Relaxed structures from a DFT study of the reaction MoO2Cl2* → MoO2Cl* + Cl* on Mo(110) precovered with 5.3 H per nm²

They can include metastable forms and reference structures, such as a clean host or a free molecule. Learned potentials proposed many of the starting structures, and made any amorphous part.

A slab (H6Mo64), relaxed in rev-vdW-DF2 with the first 32 atoms held:
70
Lattice="10.9074 0 0 -3.6358 10.2836 0 0 0 22.5" pbc="T T F"
Mo 0 0 6
Mo 2.727 0 6
Mo 5.454 0 6
Mo 8.181 0 6
Mo -0.909 2.571 6
Mo 1.818 2.571 6
Mo 4.545 2.571 6
Mo 7.272 2.571 6
Mo -1.818 5.142 6
Mo 0.909 5.142 6
Mo 3.636 5.142 6
Mo 6.363 5.142 6
Mo -2.727 7.713 6
Mo 0 7.713 6
Mo 2.727 7.713 6
Mo 5.454 7.713 6
Mo 0.909 1.285 8.226
Mo 3.636 1.285 8.226
Mo 6.363 1.285 8.226
Mo 9.089 1.285 8.226
Mo 0 3.856 8.226
Mo 2.727 3.856 8.226
Mo 5.454 3.856 8.226
Mo 8.181 3.856 8.226
Mo -0.909 6.427 8.226
Mo 1.818 6.427 8.226
Mo 4.545 6.427 8.226
Mo 7.272 6.427 8.226
Mo -1.818 8.998 8.226
Mo 0.909 8.998 8.226
Mo 3.636 8.998 8.226
Mo 6.363 8.998 8.226
Mo 0.002 0.001 10.458
Mo 2.719 -0.001 10.466
Mo 5.454 0 10.463
Mo 1.81 2.577 10.459
Mo 4.543 2.579 10.466
Mo 7.269 2.572 10.456
Mo 9.997 2.572 10.458
Mo 0.907 5.143 10.458
Mo 3.635 5.139 10.458
Mo 6.361 5.143 10.465
Mo 9.086 5.144 10.457
Mo -2.728 7.714 10.466
Mo -0.002 7.714 10.455
Mo 2.732 7.717 10.459
Mo 5.453 7.713 10.451
Mo 4.543 10.277 10.459
Mo 0.857 1.325 12.621
Mo 3.585 1.321 12.633
Mo 6.379 1.278 12.635
Mo 9.055 1.309 12.598
Mo 8.179 3.844 12.607
Mo -0.017 3.869 12.623
Mo 2.672 3.893 12.62
Mo 5.455 3.857 12.638
Mo -0.899 6.433 12.607
Mo 4.539 6.435 12.638
Mo 7.324 6.39 12.592
Mo 1.784 6.453 12.597
Mo -1.818 8.997 12.638
Mo 0.922 8.986 12.636
Mo 3.641 8.994 12.624
Mo 6.354 9.002 12.639
H 5.082 2.192 13.721
H 4.165 4.779 13.73
H -3.118 9.906 13.73
H -0.373 9.903 13.72
H 2.367 9.897 13.736
H 4.915 8.093 13.763
